Relaxed structures: TaNb2AlB8

In TaNb2AlB8, one Ta atom in 4 was replaced by Ti, V or W. All runs used one cell of 48 atoms, in which the atoms and the lattice relaxed.

TaNb2AlB8 (P6/mmm), relaxed in PBEsol (our DFT code):
{"group": "P6/mmm", "cell": {"a": 3.05, "c": 13.362}, "sites": [["Al", "1b", 0, 0, 0.5], ["B", "4h", "1/3", "2/3", 0.1235], ["B", "4h", "1/3", "2/3", 0.3788], ["Nb", "2e", 0, 0, 0.2447], ["Ta", "1a", 0, 0, 0]]}

TaNb2AlB8 (P6/mmm), relaxed in BEEF-vdW (VASP):
{"group": "P6/mmm", "cell": {"a": 3.057, "c": 13.522}, "sites": [["Al", "1b", 0, 0, 0.5], ["B", "4h", "1/3", "2/3", 0.1241], ["B", "4h", "1/3", "2/3", 0.3804], ["Nb", "2e", 0, 0, 0.2459], ["Ta", "1a", 0, 0, 0]]}

TaNb2AlB8 (P6/mmm), relaxed in r2SCAN+rVV10+SOC (our DFT code):
{"group": "P6/mmm", "cell": {"a": 3.05, "c": 13.444}, "sites": [["Al", "1b", 0, 0, 0.5], ["B", "4h", "1/3", "2/3", 0.1234], ["B", "4h", "1/3", "2/3", 0.3803], ["Nb", "2e", 0, 0, 0.245], ["Ta", "1a", 0, 0, 0]]}

TaNb2AlB8 (P6/mmm), relaxed in HSE06 (our DFT code):
{"group": "P6/mmm", "cell": {"a": 3.048, "c": 13.397}, "sites": [["Al", "1b", 0, 0, 0.5], ["B", "4h", "1/3", "2/3", 0.1236], ["B", "4h", "1/3", "2/3", 0.3794], ["Nb", "2e", 0, 0, 0.2445], ["Ta", "1a", 0, 0, 0]]}

Ti substituting for Ta in TaNb2AlB8 (P6/mmm), 1 in 4, relaxed in r2SCAN (our DFT code):
{"group": "P6/mmm", "cell": {"a": 6.1, "c": 13.437}, "sites": [["Al", "1b", 0, 0, 0.5], ["Al", "3g", 0, 0.5, 0.5], ["B", "4h", "1/3", "2/3", 0.1231], ["B", "4h", "1/3", "2/3", 0.38], ["B", "12o", 0.1657, 0.3315, 0.122], ["B", "12o", 0.1667, 0.3334, 0.3798], ["Nb", "2e", 0, 0, 0.2447], ["Nb", "6i", 0, 0.5, 0.2446], ["Ta", "3f", 0, 0.5, 0], ["Ti", "1a", 0, 0, 0]]}

Ti substituting for Ta in TaNb2AlB8 (P6/mmm), 1 in 4, relaxed in PBEsol (our DFT code):
{"group": "P6/mmm", "cell": {"a": 6.091, "c": 13.329}, "sites": [["Al", "1b", 0, 0, 0.5], ["Al", "3g", 0, 0.5, 0.5], ["B", "4h", "1/3", "2/3", 0.1232], ["B", "4h", "1/3", "2/3", 0.3786], ["B", "12o", 0.1657, 0.3315, 0.1221], ["B", "12o", 0.1667, 0.3334, 0.3784], ["Nb", "2e", 0, 0, 0.2445], ["Nb", "6i", 0, 0.5, 0.2445], ["Ta", "3f", 0, 0.5, 0], ["Ti", "1a", 0, 0, 0]]}

Ti substituting for Ta in TaNb2AlB8 (P6/mmm), 1 in 4, relaxed in BEEF-vdW (VASP):
{"group": "P6/mmm", "cell": {"a": 6.11, "c": 13.471}, "sites": [["Al", "1b", 0, 0, 0.5], ["Al", "3g", 0, 0.5, 0.5], ["B", "4h", "1/3", "2/3", 0.1237], ["B", "4h", "1/3", "2/3", 0.38], ["B", "12o", 0.1657, 0.3314, 0.1224], ["B", "12o", 0.1667, 0.3334, 0.3798], ["Nb", "2e", 0, 0, 0.2453], ["Nb", "6i", 0, 0.5, 0.2452], ["Ta", "3f", 0, 0.5, 0], ["Ti", "1a", 0, 0, 0]]}

Ti substituting for Ta in TaNb2AlB8 (P6/mmm), 1 in 4, relaxed in r2SCAN+rVV10+SOC (our DFT code):
{"group": "P6/mmm", "cell": {"a": 6.092, "c": 13.412}, "sites": [["Al", "1b", 0, 0, 0.5], ["Al", "3g", 0, 0.5, 0.5], ["B", "4h", "1/3", "2/3", 0.123], ["B", "4h", "1/3", "2/3", 0.38], ["B", "12o", 0.1657, 0.3315, 0.122], ["B", "12o", 0.1667, 0.3334, 0.3799], ["Nb", "2e", 0, 0, 0.2448], ["Nb", "6i", 0, 0.5, 0.2446], ["Ta", "3f", 0, 0.5, 0], ["Ti", "1a", 0, 0, 0]]}

Ti substituting for Ta in TaNb2AlB8 (P6/mmm), 1 in 4, relaxed in HSE06 (our DFT code):
{"group": "P6/mmm", "cell": {"a": 6.087, "c": 13.369}, "sites": [["Al", "1b", 0, 0, 0.5], ["Al", "3g", 0, 0.5, 0.5], ["B", "4h", "1/3", "2/3", 0.1233], ["B", "4h", "1/3", "2/3", 0.3792], ["B", "12o", 0.1657, 0.3313, 0.1222], ["B", "12o", 0.1667, 0.3334, 0.379], ["Nb", "2e", 0, 0, 0.2445], ["Nb", "6i", 0, 0.5, 0.2443], ["Ta", "3f", 0, 0.5, 0], ["Ti", "1a", 0, 0, 0]]}

V substituting for Ta in TaNb2AlB8 (P6/mmm), 1 in 4, relaxed in r2SCAN (our DFT code):
{"group": "P6/mmm", "cell": {"a": 6.087, "c": 13.437}, "sites": [["Al", "1b", 0, 0, 0.5], ["Al", "3g", 0, 0.5, 0.5], ["B", "4h", "1/3", "2/3", 0.1229], ["B", "4h", "1/3", "2/3", 0.3799], ["B", "12o", 0.1655, 0.3309, 0.1212], ["B", "12o", 0.1667, 0.3334, 0.3798], ["Nb", "2e", 0, 0, 0.2449], ["Nb", "6i", 0, 0.5, 0.2443], ["Ta", "3f", 0, 0.5, 0], ["V", "1a", 0, 0, 0]]}

V substituting for Ta in TaNb2AlB8 (P6/mmm), 1 in 4, relaxed in PBEsol (our DFT code):
{"group": "P6/mmm", "cell": {"a": 6.081, "c": 13.321}, "sites": [["Al", "1b", 0, 0, 0.5], ["Al", "3g", 0, 0.5, 0.5], ["B", "4h", "1/3", "2/3", 0.1229], ["B", "4h", "1/3", "2/3", 0.3784], ["B", "12o", 0.1655, 0.331, 0.1212], ["B", "12o", 0.1667, 0.3334, 0.3783], ["Nb", "2e", 0, 0, 0.2444], ["Nb", "6i", 0, 0.5, 0.244], ["Ta", "3f", 0, 0.5, 0], ["V", "1a", 0, 0, 0]]}

V substituting for Ta in TaNb2AlB8 (P6/mmm), 1 in 4, relaxed in BEEF-vdW (VASP):
{"group": "P6/mmm", "cell": {"a": 6.097, "c": 13.477}, "sites": [["Al", "1b", 0, 0, 0.5], ["Al", "3g", 0, 0.5, 0.5], ["B", "4h", "1/3", "2/3", 0.1235], ["B", "4h", "1/3", "2/3", 0.3799], ["B", "12o", 0.1654, 0.3309, 0.1217], ["B", "12o", 0.1667, 0.3334, 0.3798], ["Nb", "2e", 0, 0, 0.2456], ["Nb", "6i", 0, 0.5, 0.2451], ["Ta", "3f", 0, 0.5, 0], ["V", "1a", 0, 0, 0]]}

V substituting for Ta in TaNb2AlB8 (P6/mmm), 1 in 4, relaxed in r2SCAN+rVV10+SOC (our DFT code):
{"group": "P6/mmm", "cell": {"a": 6.082, "c": 13.407}, "sites": [["Al", "1b", 0, 0, 0.5], ["Al", "3g", 0, 0.5, 0.5], ["B", "4h", "1/3", "2/3", 0.1228], ["B", "4h", "1/3", "2/3", 0.3799], ["B", "12o", 0.1655, 0.3309, 0.1211], ["B", "12o", 0.1667, 0.3334, 0.3798], ["Nb", "2e", 0, 0, 0.2448], ["Nb", "6i", 0, 0.5, 0.2443], ["Ta", "3f", 0, 0.5, 0], ["V", "1a", 0, 0, 0]]}

V substituting for Ta in TaNb2AlB8 (P6/mmm), 1 in 4, relaxed in HSE06 (our DFT code):
{"group": "P6/mmm", "cell": {"a": 6.079, "c": 13.346}, "sites": [["Al", "1b", 0, 0, 0.5], ["Al", "3g", 0, 0.5, 0.5], ["B", "4h", "1/3", "2/3", 0.123], ["B", "4h", "1/3", "2/3", 0.3789], ["B", "12o", 0.1655, 0.3309, 0.1211], ["B", "12o", 0.1667, 0.3334, 0.3788], ["Nb", "2e", 0, 0, 0.2438], ["Nb", "6i", 0, 0.5, 0.2437], ["Ta", "3f", 0, 0.5, 0], ["V", "1a", 0, 0, 0]]}

W substituting for Ta in TaNb2AlB8 (P6/mmm), 1 in 4, relaxed in r2SCAN (our DFT code):
{"group": "P6/mmm", "cell": {"a": 6.09, "c": 13.494}, "sites": [["Al", "1b", 0, 0, 0.5], ["Al", "3g", 0, 0.5, 0.5], ["B", "4h", "1/3", "2/3", 0.1233], ["B", "4h", "1/3", "2/3", 0.3804], ["B", "12o", 0.1665, 0.3329, 0.1231], ["B", "12o", 0.1667, 0.3334, 0.3805], ["Nb", "2e", 0, 0, 0.2458], ["Nb", "6i", 0, 0.5, 0.2451], ["Ta", "3f", 0, 0.5, 0], ["W", "1a", 0, 0, 0]]}

W substituting for Ta in TaNb2AlB8 (P6/mmm), 1 in 4, relaxed in PBEsol (our DFT code):
{"group": "P6/mmm", "cell": {"a": 6.086, "c": 13.378}, "sites": [["Al", "1b", 0, 0, 0.5], ["Al", "3g", 0, 0.5, 0.5], ["B", "4h", "1/3", "2/3", 0.1234], ["B", "4h", "1/3", "2/3", 0.3789], ["B", "12o", 0.1665, 0.333, 0.1232], ["B", "12o", 0.1667, 0.3334, 0.379], ["Nb", "2e", 0, 0, 0.2454], ["Nb", "6i", 0, 0.5, 0.2448], ["Ta", "3f", 0, 0.5, 0], ["W", "1a", 0, 0, 0]]}

W substituting for Ta in TaNb2AlB8 (P6/mmm), 1 in 4, relaxed in BEEF-vdW (VASP):
{"group": "P6/mmm", "cell": {"a": 6.101, "c": 13.538}, "sites": [["Al", "1b", 0, 0, 0.5], ["Al", "3g", 0, 0.5, 0.5], ["B", "4h", "1/3", "2/3", 0.1239], ["B", "4h", "1/3", "2/3", 0.3804], ["B", "12o", 0.1664, 0.3329, 0.1238], ["B", "12o", 0.1667, 0.3334, 0.3805], ["Nb", "2e", 0, 0, 0.2468], ["Nb", "6i", 0, 0.5, 0.2459], ["Ta", "3f", 0, 0.5, 0], ["W", "1a", 0, 0, 0]]}

W substituting for Ta in TaNb2AlB8 (P6/mmm), 1 in 4, relaxed in r2SCAN+rVV10+SOC (our DFT code):
{"group": "P6/mmm", "cell": {"a": 6.084, "c": 13.47}, "sites": [["Al", "1b", 0, 0, 0.5], ["Al", "3g", 0, 0.5, 0.5], ["B", "4h", "1/3", "2/3", 0.1233], ["B", "4h", "1/3", "2/3", 0.3804], ["B", "12o", 0.1665, 0.3329, 0.1231], ["B", "12o", 0.1667, 0.3334, 0.3805], ["Nb", "2e", 0, 0, 0.246], ["Nb", "6i", 0, 0.5, 0.2451], ["Ta", "3f", 0, 0.5, 0], ["W", "1a", 0, 0, 0]]}

W substituting for Ta in TaNb2AlB8 (P6/mmm), 1 in 4, relaxed in HSE06 (our DFT code):
{"group": "P6/mmm", "cell": {"a": 6.079, "c": 13.429}, "sites": [["Al", "1b", 0, 0, 0.5], ["Al", "3g", 0, 0.5, 0.5], ["B", "4h", "1/3", "2/3", 0.1236], ["B", "4h", "1/3", "2/3", 0.3795], ["B", "12o", 0.1665, 0.333, 0.1233], ["B", "12o", 0.1667, 0.3334, 0.3796], ["Nb", "2e", 0, 0, 0.2455], ["Nb", "6i", 0, 0.5, 0.2448], ["Ta", "3f", 0, 0.5, 0], ["W", "1a", 0, 0, 0]]}
